Relaxed structures: I41/amd GdVO4(110) on I-42d SiO2(001)

3 cells of GdVO4(110) on 4 of SiO2(001), with [1-10] along [100]; the film is strained by +3.1% and −3.5% in the plane and +0.9% along its normal. The learned potential PET-MAD placed the film on the substrate, for up to three pairs of terminations. DFT then relaxed up to 6 Å on each side of the interface, with the rest of the substrate held and the rest of the film rigid, and the same atoms of each slab alone.

The strained slab of I41/amd GdVO4(110) alone (24 Gd, 96 O and 24 V atoms), relaxed in r2SCAN+rVV10:
144
Lattice="-9.7713 0 0 -4.8856 -9.7713 0 0 0 33.6" pbc="T T F"
O -12.898 -9.493 6.897
O -9.546 -8.695 6.911
O -8.012 -6.236 6.897
O -4.659 -5.438 6.91
O -3.125 -2.979 6.897
O -9.546 -2.18 6.911
V -8.77 -7.467 7.776
V -3.884 -4.21 7.776
V -8.769 -0.952 7.776
Gd -3.883 -7.468 7.94
Gd -8.769 -4.211 7.94
Gd -3.883 -0.954 7.94
O -4.868 -9.616 8.73
O -7.767 -8.576 8.71
O -9.754 -6.359 8.73
O -2.882 -5.319 8.711
O -4.868 -3.102 8.729
O -7.767 -2.062 8.71
O -12.145 -7.976 9.496
O -5.385 -6.956 9.504
O -7.259 -4.719 9.497
O -10.27 -3.699 9.504
O -2.374 -1.462 9.497
O -5.384 -0.442 9.504
V -11.212 -9.095 10.409
Gd -6.327 -9.095 10.382
Gd -11.212 -5.838 10.382
V -6.326 -5.838 10.409
Gd -6.327 -2.581 10.382
V -1.44 -2.581 10.409
O -10.301 -8.001 11.338
O -7.245 -6.934 11.33
O -5.415 -4.744 11.338
O -2.359 -3.677 11.33
O -10.301 -1.487 11.338
O -7.245 -0.42 11.329
O -7.853 -9.621 12.048
O -12.738 -6.364 12.048
O -7.853 -3.107 12.048
O -4.806 -8.57 12.052
O -9.691 -5.313 12.052
O -4.806 -2.056 12.052
Gd -8.768 -7.467 12.977
V -3.885 -7.467 12.977
V -8.77 -4.21 12.977
Gd -3.883 -4.21 12.977
Gd -8.768 -0.953 12.977
V -3.885 -0.953 12.977
O -9.673 -9.601 13.907
O -12.748 -8.59 13.904
O -4.787 -6.344 13.907
O -7.862 -5.333 13.904
O -9.673 -3.086 13.907
O -2.977 -2.076 13.904
O -7.229 -7.972 14.597
O -10.304 -6.962 14.602
O -12.115 -4.715 14.597
O -5.419 -3.705 14.602
O -7.229 -1.458 14.597
O -0.533 -0.448 14.602
Gd -11.211 -9.095 15.527
V -6.326 -9.096 15.527
V -11.212 -5.839 15.527
Gd -6.325 -5.838 15.527
V -6.326 -2.582 15.527
Gd -1.439 -2.581 15.527
O -5.406 -7.984 16.454
O -12.135 -6.95 16.453
O -10.291 -4.727 16.454
O -7.25 -3.693 16.453
O -5.406 -1.469 16.454
O -2.364 -0.436 16.453
O -12.735 -9.614 17.155
O -9.694 -8.579 17.159
O -7.849 -6.356 17.155
O -4.808 -5.322 17.159
O -2.964 -3.099 17.155
O -9.694 -2.065 17.159
V -8.77 -7.467 18.083
Gd -3.883 -7.467 18.083
Gd -8.768 -4.21 18.083
V -3.885 -4.21 18.083
V -8.77 -0.953 18.083
Gd -3.883 -0.953 18.083
O -14.559 -9.601 19.012
O -7.862 -8.59 19.009
O -9.673 -6.344 19.012
O -2.977 -5.333 19.009
O -4.787 -3.086 19.012
O -7.862 -2.076 19.009
O -12.115 -7.972 19.703
O -5.419 -6.962 19.707
O -7.229 -4.715 19.703
O -10.304 -3.705 19.707
O -2.344 -1.458 19.703
O -5.419 -0.448 19.707
V -11.212 -9.096 20.633
Gd -6.325 -9.095 20.633
Gd -11.211 -5.838 20.633
V -6.326 -5.839 20.633
Gd -6.325 -2.581 20.633
V -1.441 -2.582 20.633
O -10.299 -7.982 21.559
O -7.244 -6.952 21.556
O -5.413 -4.725 21.559
O -2.358 -3.695 21.556
O -10.299 -1.468 21.559
O -7.244 -0.438 21.556
O -7.858 -9.619 22.233
O -4.801 -8.573 22.238
O -12.744 -6.362 22.233
O -9.687 -5.316 22.238
O -7.858 -3.104 22.233
O -4.801 -2.058 22.238
V -3.885 -7.466 23.15
V -8.77 -4.209 23.15
V -3.885 -0.952 23.15
Gd -8.769 -7.468 23.197
Gd -3.884 -4.211 23.197
Gd -8.769 -0.954 23.197
O -9.702 -9.611 24.065
O -12.719 -8.581 24.061
O -4.816 -6.353 24.065
O -7.833 -5.324 24.061
O -9.702 -3.096 24.065
O -2.948 -2.067 24.061
O -7.317 -7.972 24.821
O -10.217 -6.963 24.827
O -2.432 -4.715 24.821
O -5.332 -3.706 24.827
O -7.317 -1.458 24.821
O -0.446 -0.449 24.827
Gd -11.214 -9.095 25.569
Gd -6.329 -5.838 25.569
Gd -1.443 -2.581 25.569
V -6.328 -9.095 25.768
V -11.214 -5.838 25.768
V -6.328 -2.581 25.768
O -5.569 -7.861 26.639
O -11.981 -7.071 26.635
O -10.455 -4.604 26.639
O -7.095 -3.813 26.635
O -5.569 -1.347 26.639
O -2.209 -0.556 26.635
